Relaxed point defects in AgMgInSe3 (Cm)

Each is one defect in a periodic cell, named by the atoms that it adds and removes. Nearby atoms may have rearranged, and its site needn't be the most stable one. Unless it was free, the lattice is the bulk crystal's, which may come from another functional.

Pd in place of one Ag atom (Ag7In8Mg8PdSe24, charge +1), relaxed in r2SCAN+rVV10:
48
Lattice="2.5957 8.462 -5.4565 2.5957 -8.462 -5.4565 -11.509 0 -5.4124" pbc="T T T"
In -5.603 -2.071 -12.712
In -5.605 2.076 -12.709
Se -6.283 -4.232 -11.352
Se -6.286 4.236 -11.348
Se -6.279 0.001 -11.246
Ag -1.819 -2.122 -10.939
Pd 5.142 -0.002 -10.887
Ag -1.818 2.119 -10.94
Ag -8.917 -4.45 -10.825
Ag -8.925 -0.002 -10.82
Ag -8.922 4.444 -10.825
Se -2.519 -0.003 -9.551
Se -2.526 -4.222 -9.535
Se 4.507 -1.876 -9.509
Se 4.51 1.873 -9.507
Se -2.526 4.217 -9.536
Mg -5.012 -4.221 -9.062
Mg 1.952 -2.084 -9.064
Mg 1.954 2.07 -9.065
Mg -5.011 4.233 -9.061
Mg -4.979 0.003 -8.995
Se -5.687 -6.351 -7.802
Se 1.393 -4.239 -7.784
Se -5.683 -2.123 -7.766
Se -5.68 2.132 -7.768
Se 1.393 4.225 -7.786
Se -5.686 6.364 -7.803
Se 1.328 -0.006 -7.74
In -1.184 -4.229 -7.374
In -8.229 -2.112 -7.362
In -1.234 -0.008 -7.359
In -8.225 2.116 -7.365
In -1.183 4.213 -7.377
Se -1.786 -6.359 -5.923
Se -1.807 -2.131 -5.897
Se -8.936 0.004 -5.921
Se -1.807 2.116 -5.897
Se -1.786 6.342 -5.924
Ag -4.423 -2.125 -5.454
Ag -4.423 2.121 -5.452
Se 1.947 -2.242 -4.132
Se -5.129 -0.002 -4.091
Se 1.946 2.237 -4.132
Mg -7.624 0.007 -3.655
Mg -0.545 -2.13 -3.64
Mg -0.546 2.116 -3.638
Se -1.179 -0.008 -2.309
In -3.767 -0.008 -1.942

Pd in place of one Ag atom (Ag15In16Mg16PdSe48, charge -1), relaxed in r2SCAN+rVV10:
96
Lattice="5.1913 8.462 -10.913 -5.1913 8.462 10.913 11.509 8.462 5.4124" pbc="T T T"
Se 8.378 10.57 -7.821
In 5.801 10.58 -7.417
Se 5.254 8.463 -5.909
Se 5.24 12.7 -5.905
Se 12.292 14.821 -5.932
Ag 2.622 8.462 -5.47
Se 8.963 12.691 -4.099
Mg 13.58 14.823 -3.669
Mg 6.467 8.461 -3.627
Mg 6.477 12.692 -3.629
Se 5.79 6.343 -2.356
Se 5.791 10.58 -2.357
Se 12.865 12.709 -2.395
Se 5.802 14.804 -2.366
Se 12.851 16.924 -2.385
In 3.237 6.328 -1.899
In 3.237 10.595 -1.9
In 10.313 12.693 -1.939
In 3.239 14.853 -1.895
In 10.306 16.925 -1.932
Se 2.63 8.462 -0.454
Se 9.707 10.585 -0.461
Se 9.696 14.807 -0.47
Se 9.695 19.043 -0.47
Se 2.618 4.215 -0.45
Se 2.619 12.708 -0.45
Se 2.547 16.924 -0.436
Ag -0.002 8.464 0.004
Ag 7.072 10.579 -0.03
Ag 7.06 14.808 -0.035
Ag -0.027 4.14 0.057
Ag -0.025 12.788 0.059
Se 6.341 8.463 1.344
Se 13.414 14.814 1.342
Se 13.414 19.034 1.341
Se 6.363 12.693 1.364
Se 6.351 16.924 1.355
Mg 3.872 4.216 1.825
Mg 3.869 8.461 1.829
Mg 10.944 10.564 1.839
Mg 3.872 12.706 1.825
Mg 10.932 14.803 1.816
Mg 3.85 16.923 1.8
Mg 10.932 19.046 1.816
Se 3.201 6.341 3.094
Se 10.273 8.463 3.098
Se 3.2 10.582 3.094
Se 10.256 12.694 3.092
Se 3.188 14.814 3.092
Se 10.245 16.925 3.074
Se 10.257 21.155 3.094
In 7.732 8.462 3.486
In 7.704 12.68 3.529
In 0.611 14.806 3.498
In 7.689 16.925 3.519
In 7.705 21.17 3.529
In 0.649 6.343 3.551
In 0.648 10.582 3.551
Se 0.046 8.462 5.006
Se 7.1 10.567 4.981
Se 0.048 12.686 5.01
Se 7.096 14.807 4.985
Se 7.096 19.043 4.984
Ag -2.58 4.225 5.445
Ag 4.473 6.349 5.425
Ag 4.473 10.577 5.425
Ag -2.58 12.7 5.446
Ag 4.458 14.815 5.418
Ag 4.458 19.033 5.418
Ag -2.588 8.462 5.453
Se 10.847 10.409 6.718
Se 10.848 23.441 6.72
Se 3.769 8.463 6.819
Se 3.77 12.696 6.815
Se 10.831 14.789 6.788
Se 3.766 16.924 6.83
Se 10.831 19.062 6.788
Mg 8.387 10.563 7.244
Mg 1.285 8.462 7.293
Mg 1.284 12.692 7.286
Mg 8.347 14.802 7.264
Mg 8.347 19.046 7.263
Se 0.61 10.58 8.549
Se 7.672 12.677 8.517
Se 7.66 16.924 8.522
In -1.953 10.532 9.018
In 5.12 12.694 8.975
In 5.109 16.925 8.993
Se 4.515 14.803 10.453
Ag 1.868 10.579 10.88
Ag 1.88 14.809 10.883
Se 8.229 14.8 12.25
Se 8.229 19.047 12.249
Se 1.172 12.694 12.278
Mg 5.752 14.823 12.752
Pd 6.382 16.926 16.148

Pd in place of one Ag atom (Ag15In16Mg16PdSe48, atomic moments summing to 0.8 μB), relaxed in r2SCAN+rVV10:
96
Lattice="5.1913 8.462 -10.913 -5.1913 8.462 10.913 11.509 8.462 5.4124" pbc="T T T"
Se 8.409 10.572 -7.823
In 5.866 10.562 -7.348
Se 5.244 8.466 -5.872
Se 5.241 12.695 -5.922
Se 12.291 14.818 -5.939
Ag 2.608 8.464 -5.447
Se 8.967 12.694 -4.098
Mg 13.522 14.842 -3.66
Mg 6.485 8.465 -3.595
Mg 6.481 12.696 -3.632
Se 5.792 6.34 -2.353
Se 5.791 10.591 -2.353
Se 12.873 12.71 -2.401
Se 5.805 14.815 -2.374
Se 12.834 16.926 -2.358
In 3.241 6.342 -1.898
In 3.239 10.592 -1.897
In 10.318 12.7 -1.941
In 3.254 14.84 -1.914
In 10.284 16.926 -1.919
Se 2.635 4.214 -0.454
Se 9.713 10.58 -0.483
Se 2.632 12.72 -0.454
Se 9.698 14.801 -0.465
Se 2.585 16.929 -0.454
Se 9.697 19.052 -0.466
Se 2.632 8.467 -0.446
Ag -0.001 4.098 0.032
Ag -0.006 8.467 0.019
Ag 7.08 10.58 -0.034
Ag -0.008 12.84 0.035
Ag 7.064 14.808 -0.037
Se 6.371 8.465 1.348
Se 13.418 14.808 1.347
Se 6.366 16.928 1.346
Se 13.418 19.045 1.347
Se 6.373 12.693 1.357
Mg 3.887 4.227 1.821
Mg 3.891 8.465 1.826
Mg 10.949 10.568 1.804
Mg 3.887 12.703 1.819
Mg 10.936 14.802 1.822
Mg 3.875 16.928 1.792
Mg 10.936 19.045 1.821
Se 3.216 6.346 3.091
Se 10.277 8.459 3.088
Se 3.216 10.585 3.09
Se 10.264 12.679 3.086
Se 3.216 14.822 3.087
Se 10.253 16.924 3.08
Se 10.264 21.168 3.087
In 0.666 6.343 3.526
In 7.728 8.463 3.503
In 0.666 10.589 3.525
In 7.711 12.689 3.52
In 7.699 16.927 3.512
In 7.711 21.163 3.519
In 0.672 14.839 3.554
Se 0.052 8.467 4.972
Se 7.103 10.571 4.974
Se 0.048 12.705 4.982
Se 7.102 14.809 4.976
Se 7.102 19.044 4.977
Ag -2.579 4.226 5.446
Ag 4.472 6.351 5.428
Ag -2.575 8.465 5.437
Pd 11.482 8.485 5.387
Ag 4.475 10.576 5.426
Ag -2.579 12.705 5.444
Ag 4.473 14.816 5.423
Ag 4.474 19.039 5.427
Se 3.773 8.465 6.82
Se 10.831 10.422 6.801
Se 3.776 12.696 6.81
Se 10.845 14.75 6.765
Se 3.772 16.926 6.821
Se 10.845 19.108 6.764
Se 10.833 23.454 6.786
Mg 8.358 14.803 7.248
Mg 8.358 19.051 7.249
Mg 1.286 8.465 7.266
Mg 8.328 10.552 7.257
Mg 1.289 12.7 7.273
Se 0.615 10.581 8.534
Se 7.679 12.684 8.515
Se 7.683 16.927 8.507
In -1.936 10.555 8.997
In 5.124 12.691 8.968
In 5.131 16.927 8.97
Se 4.521 14.81 10.428
Ag 1.871 10.585 10.873
Ag 1.889 14.811 10.88
Se 8.24 14.81 12.24
Se 8.24 19.044 12.239
Se 1.181 12.699 12.27
Mg 5.758 14.815 12.714

One Ag vacancy (Ag9In10Mg10Se30), relaxed in r2SCAN+rVV10:
59
Lattice="-5.1913 0 10.913 4.4566 -10.5775 5.4344 3.722 0 21.7818" pbc="T T T"
In 0.63 -2.094 3.471
Se 0.066 0 5.001
Ag -2.581 0 5.448
Se 3.846 -8.738 6.713
Mg 1.287 -4.218 7.25
Se 0.64 -6.353 8.523
Se 0.609 -2.116 8.552
In -1.947 -2.061 9.034
Se -2.7 0 10.45
Ag 1.866 -6.34 10.891
Ag 1.88 -2.105 10.889
Se 1.191 -8.457 12.269
Se 1.192 -4.222 12.274
Se 1.164 0 12.271
Mg -1.319 -4.232 12.731
Mg -1.363 0 12.67
Se 5.065 -8.462 13.986
Se -1.962 -6.358 14.018
Se -1.986 -2.112 14.006
In 2.548 -4.236 14.445
In 2.51 -8.517 14.469
Se 1.889 -6.352 15.877
Se 1.921 -2.114 15.895
Ag -0.732 -2.132 16.349
Ag -0.79 -6.507 16.44
Se -1.395 -4.28 17.701
Se -1.38 0 17.731
Mg 3.138 -6.346 18.165
Mg 3.144 -2.05 18.215
Mg -3.885 0 18.193
Se 2.471 -8.466 19.44
Se 2.495 -4.22 19.453
Se 2.565 0 19.61
In -0.105 -8.484 19.819
In -0.057 -4.228 19.882
In 0.027 0 19.873
Se 6.378 -8.463 21.329
Se -0.689 -6.364 21.304
Se -0.68 -2.112 21.326
Ag 3.724 -8.445 21.783
Ag 3.666 -4.071 21.874
Se 3.061 -6.298 23.135
Se 3.112 -1.84 23.06
Mg 0.553 -6.359 23.597
Mg 0.644 -2.106 23.588
Se -0.095 -4.224 24.87
Se -0.115 0 24.876
In 4.4 -6.349 25.316
In -2.657 0 25.344
Se 3.768 -4.214 26.738
Se 3.777 -8.465 26.76
Ag 1.145 -8.473 27.237
Ag 1.131 -4.238 27.238
Se 0.458 -6.355 28.621
Se 0.456 -2.12 28.616
Mg 5.1 -8.471 29.022
In 1.813 -6.342 30.792
Se 1.154 -4.226 32.225
Mg 2.409 -8.528 34.562
